Relaxed structures from a DFT study of these cases:
- solid Zr(C7H14NO)4 (C7H14NO has SMILES CC(C)N=C([O-])C(C)C); molecular crystal, 4 formula units per primitive cell
- gaseous Zr(C7H14NO)4 (C7H14NO has SMILES CC(C)N=C([O-])C(C)C); 4 formula units per primitive cell

They can include metastable forms, forms that only their symmetry keeps from distorting, and reference structures, such as a clean host or a free molecule. Many lattices were held, and may come from another functional.

The crystal (Zr(C7H14NO)4), relaxed in rev-vdW-DF2 with the lattice free:
{"group": "P-1", "cell": {"a": 11.79, "b": 15.66, "c": 19.023, "alpha": 68.12, "beta": 79.8, "gamma": 81.93}, "sites": [["C", "2i", 0.0075, 0.7523, 0.7966], ["C", "2i", 0.0075, 0.3031, 0.566], ["C", "2i", 0.0185, 0.1251, 0.8526], ["C", "2i", 0.0249, 0.7998, 0.1133], ["C", "2i", 0.0276, 0.4962, 0.6516], ["C", "2i", 0.0406, 0.8781, 0.839], ["C", "2i", 0.0452, 0.8604, 0.215], ["C", "2i", 0.0741, 0.7721, 0.5941], ["C", "2i", 0.0797, 0.5253, 0.2879], ["C", "2i", 0.0967, 0.7931, 0.8205], ["C", "2i", 0.1073, 0.9737, 0.3875], ["C", "2i", 0.1088, 0.7673, 0.6692], ["C", "2i", 0.1098, 0.4904, 0.0617], ["C", "2i", 0.1142, 0.2349, 0.568], ["C", "2i", 0.1216, 0.4426, 0.2648], ["C", "2i", 0.1231, 0.5215, 0.1266], ["C", "2i", 0.1459, 0.7203, 0.8902], ["C", "2i", 0.1605, 0.3121, 0.9611], ["C", "2i", 0.1768, 0.5524, 0.318], ["C", "2i", 0.1797, 0.2215, 0.6337], ["C", "2i", 0.1949, 0.2677, 0.4918], ["C", "2i", 0.202, 0.9822, 0.9371], ["C", "2i", 0.2072, 0.0195, 0.0007], ["C", "2i", 0.2129, 0.4628, 0.8543], ["C", "2i", 0.2132, 0.6966, 0.6893], ["C", "2i", 0.2202, 0.061, 0.8608], ["C", "2i", 0.2241, 0.0095, 0.3848], ["C", "2i", 0.2241, 0.5824, 0.104], ["C", "2i", 0.2245, 0.1082, 0.3286], ["C", "2i", 0.2437, 0.0026, 0.4643], ["C", "2i", 0.252, 0.3611, 0.8949], ["C", "2i", 0.2772, 0.3094, 0.8399], ["C", "2i", 0.2791, 0.9888, 0.6909], ["C", "2i", 0.2898, 0.1092, 0.1313], ["C", "2i", 0.2926, 0.7854, 0.3297], ["C", "2i", 0.2934, 0.9015, 0.9402], ["C", "2i", 0.2989, 0.0824, 0.6271], ["C", "2i", 0.3106, 0.0725, 0.2148], ["C", "2i", 0.3304, 0.441, 0.5422], ["C", "2i", 0.3609, 0.4785, 0.6555], ["C", "2i", 0.3692, 0.7189, 0.4571], ["C", "2i", 0.3819, 0.7168, 0.3757], ["C", "2i", 0.3986, 0.3173, 0.1674], ["C", "2i", 0.4044, 0.4193, 0.6063], ["C", "2i", 0.4245, 0.3746, 0.3247], ["C", "2i", 0.4254, 0.0883, 0.5901], ["C", "2i", 0.4402, 0.0614, 0.2203], ["C", "2i", 0.4518, 0.5696, 0.8985], ["C", "2i", 0.4537, 0.6965, 0.1553], ["C", "2i", 0.4577, 0.2991, 0.29], ["C", "2i", 0.4606, 0.2287, 0.8818], ["C", "2i", 0.4647, 0.2032, 0.3526], ["C", "2i", 0.4781, 0.8666, 0.1103], ["C", "2i", 0.4782, 0.6895, 0.9529], ["C", "2i", 0.4826, 0.6688, 0.8799], ["C", "2i", 0.4959, 0.263, 0.6639], ["H", "2i", 0.0008, 0.9428, 0.1031], ["H", "2i", 0.0014, 0.8241, 0.5772], ["H", "2i", 0.0014, 0.2676, 0.8456], ["H", "2i", 0.0045, 0.5486, 0.5975], ["H", "2i", 0.0062, 0.0734, 0.2074], ["H", "2i", 0.0096, 0.9098, 0.2437], ["H", "2i", 0.0113, 0.1866, 0.9398], ["H", "2i", 0.0214, 0.1429, 0.1082], ["H", "2i", 0.0326, 0.3734, 0.552], ["H", "2i", 0.0353, 0.0164, 0.407], ["H", "2i", 0.0354, 0.79, 0.2571], ["H", "2i", 0.0386, 0.4454, 0.0784], ["H", "2i", 0.0428, 0.5629, 0.1384], ["H", "2i", 0.0429, 0.6952, 0.4781], ["H", "2i", 0.0463, 0.705, 0.6007], ["H", "2i", 0.0482, 0.7156, 0.3786], ["H", "2i", 0.0552, 0.5838, 0.2373], ["H", "2i", 0.066, 0.4326, 0.642], ["H", "2i", 0.0758, 0.6985, 0.9382], ["H", "2i", 0.0769, 0.3198, 0.9402], ["H", "2i", 0.0862, 0.1668, 0.5763], ["H", "2i", 0.0921, 0.5505, 0.0106], ["H", "2i", 0.0935, 0.5227, 0.6708], ["H", "2i", 0.0948, 0.976, 0.3307], ["H", "2i", 0.103, 0.9019, 0.4276], ["H", "2i", 0.1073, 0.915, 0.847], ["H", "2i", 0.1153, 0.9582, 0.9452], ["H", "2i", 0.12, 0.7961, 0.1001], ["H", "2i", 0.1338, 0.8364, 0.6615], ["H", "2i", 0.136, 0.0724, 0.003], ["H", "2i", 0.1381, 0.8693, 0.1956], ["H", "2i", 0.1382, 0.469, 0.8246], ["H", "2i", 0.1471, 0.6146, 0.3322], ["H", "2i", 0.1485, 0.789, 0.5486], ["H", "2i", 0.1492, 0.341, 0.0067], ["H", "2i", 0.1512, 0.2723, 0.4441], ["H", "2i", 0.1672, 0.8147, 0.7727], ["H", "2i", 0.174, 0.0431, 0.4879], ["H", "2i", 0.1863, 0.2378, 0.9869], ["H", "2i", 0.1866, 0.9855, 0.714], ["H", "2i", 0.187, 0.6587, 0.878], ["H", "2i", 0.1874, 0.4973, 0.8963], ["H", "2i", 0.1897, 0.4506, 0.0478], ["H", "2i", 0.1899, 0.6275, 0.6973], ["H", "2i", 0.1982, 0.1102, 0.1264], ["H", "2i", 0.2003, 0.4962, 0.3703], ["H", "2i", 0.2022, 0.9632, 0.0569], ["H", "2i", 0.2054, 0.7748, 0.362], ["H", "2i", 0.211, 0.6431, 0.0521], ["H", "2i", 0.211, 0.7492, 0.9081], ["H", "2i", 0.2201, 0.3371, 0.4812], ["H", "2i", 0.2331, 0.6071, 0.1497], ["H", "2i", 0.2414, 0.4228, 0.5667], ["H", "2i", 0.2429, 0.6925, 0.7423], ["H", "2i", 0.2449, 0.9301, 0.5036], ["H", "2i", 0.2455, 0.0896, 0.5827], ["H", "2i", 0.2553, 0.5668, 0.2757], ["H", "2i", 0.2736, 0.4613, 0.6852], ["H", "2i", 0.2743, 0.2217, 0.4916], ["H", "2i", 0.2744, 0.8424, 0.9936], ["H", "2i", 0.2762, 0.0036, 0.2429], ["H", "2i", 0.2824, 0.4995, 0.8114], ["H", "2i", 0.2835, 0.6978, 0.4882], ["H", "2i", 0.2862, 0.7148, 0.6427], ["H", "2i", 0.2893, 0.0508, 0.9908], ["H", "2i", 0.2926, 0.7776, 0.2745], ["H", "2i", 0.294, 0.9672, 0.3632], ["H", "2i", 0.2964, 0.8788, 0.8916], ["H", "2i", 0.3055, 0.5428, 0.0923], ["H", "2i", 0.3063, 0.9322, 0.6687], ["H", "2i", 0.3118, 0.8566, 0.3175], ["H", "2i", 0.3153, 0.1803, 0.1026], ["H", "2i", 0.3264, 0.0291, 0.4623], ["H", "2i", 0.3279, 0.5152, 0.507], ["H", "2i", 0.3282, 0.9788, 0.7379], ["H", "2i", 0.3317, 0.3574, 0.9191], ["H", "2i", 0.3367, 0.3667, 0.3564], ["H", "2i", 0.3412, 0.0647, 0.102], ["H", "2i", 0.3581, 0.5524, 0.6199], ["H", "2i", 0.3656, 0.4014, 0.5048], ["H", "2i", 0.3663, 0.5581, 0.9335], ["H", "2i", 0.3677, 0.6464, 0.3805], ["H", "2i", 0.3773, 0.7892, 0.4547], ["H", "2i", 0.3797, 0.1893, 0.3876], ["H", "2i", 0.3801, 0.9217, 0.938], ["H", "2i", 0.3803, 0.7121, 0.1225], ["H", "2i", 0.3913, 0.6805, 0.9858], ["H", "2i", 0.406, 0.8802, 0.0768], ["H", "2i", 0.4181, 0.4656, 0.699], ["H", "2i", 0.4189, 0.7173, 0.8448], ["H", "2i", 0.4198, 0.693, 0.2141], ["H", "2i", 0.4251, 0.4437, 0.2796], ["H", "2i", 0.4256, 0.2283, 0.94], ["H", "2i", 0.4356, 0.6722, 0.4901], ["H", "2i", 0.4368, 0.1541, 0.5417], ["H", "2i", 0.4444, 0.8701, 0.167], ["H", "2i", 0.45, 0.5548, 0.8465], ["H", "2i", 0.4538, 0.0313, 0.5685], ["H", "2i", 0.4557, 0.6895, 0.7441], ["H", "2i", 0.4557, 0.0369, 0.2803], ["H", "2i", 0.4589, 0.3576, 0.0111], ["H", "2i", 0.4625, 0.0786, 0.9186], ["H", "2i", 0.4713, 0.8012, 0.6101], ["H", "2i", 0.4773, 0.1287, 0.1905], ["H", "2i", 0.4808, 0.0847, 0.6321], ["H", "2i", 0.484, 0.4805, 0.0688], ["H", "2i", 0.4855, 0.3702, 0.3638], ["H", "2i", 0.4868, 0.0116, 0.1948], ["H", "2i", 0.4904, 0.1493, 0.3274], ["H", "2i", 0.4938, 0.4356, 0.5796], ["H", "2i", 0.4948, 0.6277, 0.1582], ["H", "2i", 0.4991, 0.7605, 0.94], ["N", "2i", 0.0111, 0.7423, 0.7306], ["N", "2i", 0.1397, 0.4404, 0.1951], ["N", "2i", 0.1428, 0.1252, 0.827], ["N", "2i", 0.252, 0.1347, 0.2539], ["N", "2i", 0.2626, 0.1563, 0.6577], ["N", "2i", 0.3654, 0.2488, 0.8364], ["N", "2i", 0.3731, 0.3045, 0.2406], ["N", "2i", 0.4034, 0.3217, 0.6547], ["O", "2i", 0.0858, 0.2734, 0.1549], ["O", "2i", 0.1416, 0.3629, 0.3184], ["O", "2i", 0.157, 0.2794, 0.6701], ["O", "2i", 0.1875, 0.1749, 0.3547], ["O", "2i", 0.2033, 0.3214, 0.7922], ["O", "2i", 0.3111, 0.3184, 0.1335], ["O", "2i", 0.3264, 0.0713, 0.8259], ["O", "2i", 0.4773, 0.1795, 0.7114], ["Zr", "2i", 0.1836, 0.2843, 0.2398], ["Zr", "2i", 0.2911, 0.2133, 0.7473]]}

A free molecule (28 C, 56 H, 4 N, 4 O and 1 Zr atoms), relaxed in rev-vdW-DF2:
93
pbc="F F F"
H -1.882 -4.717 0.895
H -0.603 -3.869 1.81
H -0.674 -3.709 0.035
H -2.578 -2.367 -1.049
H -3.811 -1.596 -0.015
H -3.778 -3.375 -0.18
H 2.936 -0.583 4.199
H 1.715 -1.723 3.563
H 1.405 0.033 3.498
H 2.75 1.505 1.878
H 3.978 0.757 0.821
H 4.275 0.878 2.58
H 3.602 -0.652 -1.917
H 4.155 1.04 -1.893
H 4.179 0.117 -3.423
H 2.01 -0.461 -4.593
H 1.357 -1.246 -3.116
H 0.438 0.044 -3.903
H -3.698 1.135 1.453
H -4.567 1.031 -0.097
H -4.701 2.507 0.902
H -2.73 4.081 1.114
H -1.19 3.734 0.273
H -1.657 2.752 1.669
H -1.333 1.02 4.518
H -2.905 0.462 5.16
H -2.825 1.374 3.629
H -1.365 -2.729 3.865
H -2.071 -1.932 5.295
H -0.48 -1.417 4.681
H 2.615 -3.559 2.178
H 3.41 -4.801 1.175
H 1.659 -4.512 1.017
H 1.952 -4.134 -1.525
H 3.699 -4.455 -1.323
H 3.139 -2.955 -2.11
H 1.874 4.387 0.614
H 3.132 5.106 -0.434
H 3.456 3.594 0.456
H 0.737 3.613 -2.949
H 0.25 4.42 -1.436
H 1.55 5.118 -2.438
H -2.567 -0.898 -3.966
H -4.125 -0.113 -4.363
H -3.956 -1.079 -2.873
H -2.013 2.806 -3.219
H -2.999 2.169 -4.565
H -1.415 1.439 -4.194
H -2.801 -2.685 1.995
H 3.62 -1.437 1.966
H 2.227 1.688 -3.361
H -3.134 2.872 -1.02
H -3.171 -1.086 3.226
H 3.891 -2.537 0.255
H 2.992 3.128 -1.962
H -3.888 1.373 -2.364
O -0.615 0.508 2.067
O 0.889 -1.889 -0.74
O 0.873 2.037 0.293
O -1.193 -0.425 -1.841
N -1.388 -1.357 1.17
N 1.835 -0.89 0.989
N 1.46 0.948 -1.54
N -1.893 1.23 -0.553
C -1.284 -3.794 0.947
C -3.151 -2.472 -0.116
C 2.185 -0.738 3.409
C 3.502 0.705 1.814
C 3.617 0.287 -2.491
C 1.454 -0.294 -3.657
C -4.015 1.711 0.57
C -2.048 3.28 0.787
C -2.317 0.615 4.241
C -1.48 -1.765 4.381
C 2.631 -4.023 1.181
C 2.925 -3.672 -1.304
C 2.686 4.159 -0.091
C 1.11 4.175 -2.079
C -3.438 -0.377 -3.544
C -2.316 1.889 -3.749
C -2.195 -2.57 1.077
C 2.837 -0.658 2.025
C 2.181 0.737 -2.794
C -2.787 2.308 -0.132
C -2.166 -0.71 3.493
C 2.903 -2.995 0.067
C 2.154 3.366 -1.286
C -3 0.886 -2.8
C -1.383 -0.536 2.201
C 1.865 -1.885 0.125
C 1.51 2.065 -0.847
C -2.032 0.562 -1.678
Zr -0.005 0.026 -0.025

A free molecule (28 C, 56 H, 4 N, 4 O and 1 Zr atoms), relaxed in rev-vdW-DF2:
93
pbc="F F F"
H -1.947 -4.706 0.814
H -0.647 -3.896 1.736
H -0.729 -3.7 -0.035
H -3.828 -3.312 -0.22
H -2.619 -2.305 -1.077
H -3.832 -1.536 -0.017
H 2.959 -0.699 4.166
H 1.716 -1.809 3.521
H 1.431 -0.048 3.489
H 2.783 1.433 1.881
H 3.992 0.685 0.802
H 4.304 0.773 2.56
H 3.594 -0.658 -1.947
H 4.161 1.029 -1.902
H 4.168 0.129 -3.445
H 1.986 -0.413 -4.609
H 1.337 -1.217 -3.14
H 0.422 0.093 -3.9
H -3.686 1.149 1.494
H -4.559 1.096 -0.057
H -4.669 2.549 0.978
H -2.674 4.088 1.223
H -1.139 3.736 0.372
H -1.621 2.73 1.745
H -1.284 0.95 4.545
H -2.856 0.398 5.193
H -2.782 1.339 3.679
H -2.056 -2.009 5.271
H -0.462 -1.501 4.657
H -1.368 -2.785 3.82
H 2.571 -3.636 2.097
H 3.344 -4.871 1.069
H 1.597 -4.556 0.924
H 1.88 -4.132 -1.613
H 3.622 -4.487 -1.425
H 3.086 -2.963 -2.182
H 1.933 4.348 0.677
H 3.183 5.078 -0.373
H 3.507 3.547 0.484
H 0.744 3.652 -2.885
H 0.283 4.434 -1.35
H 1.575 5.141 -2.356
H -3.993 -0.952 -2.874
H -2.601 -0.78 -3.966
H -4.142 0.044 -4.347
H -1.971 2.898 -3.151
H -2.97 2.307 -4.508
H -1.402 1.536 -4.152
H -2.825 -2.683 1.962
H 3.613 -1.522 1.913
H 2.228 1.714 -3.347
H -3.099 2.936 -0.939
H -3.159 -1.107 3.23
H 3.853 -2.599 0.185
H 3.008 3.13 -1.936
H -3.873 1.488 -2.32
O -0.59 0.475 2.081
O 0.855 -1.889 -0.778
O 0.899 2.02 0.321
O -1.208 -0.368 -1.842
N -1.398 -1.36 1.154
N 1.827 -0.934 0.96
N 1.468 0.953 -1.531
N -1.883 1.264 -0.512
C -1.333 -3.794 0.88
C -3.187 -2.421 -0.141
C 2.199 -0.829 3.38
C 3.523 0.623 1.798
C 3.613 0.29 -2.507
C 1.437 -0.257 -3.667
C -3.995 1.752 0.626
C -2.005 3.285 0.876
C -2.276 0.563 4.271
C -1.468 -1.831 4.357
C 2.576 -4.082 1.092
C 2.862 -3.691 -1.389
C 2.734 4.129 -0.042
C 1.133 4.195 -2.009
C -3.461 -0.249 -3.533
C -2.292 1.997 -3.697
C -2.224 -2.558 1.042
C 2.84 -0.734 1.992
C 2.179 0.755 -2.793
C -2.76 2.345 -0.064
C -2.148 -0.75 3.496
C 2.857 -3.039 -0.005
C 2.181 3.363 -1.245
C -2.996 0.991 -2.767
C -1.373 -0.56 2.201
C 1.837 -1.914 0.079
C 1.53 2.059 -0.823
C -2.034 0.627 -1.653
Zr -0.005 0.027 -0.025
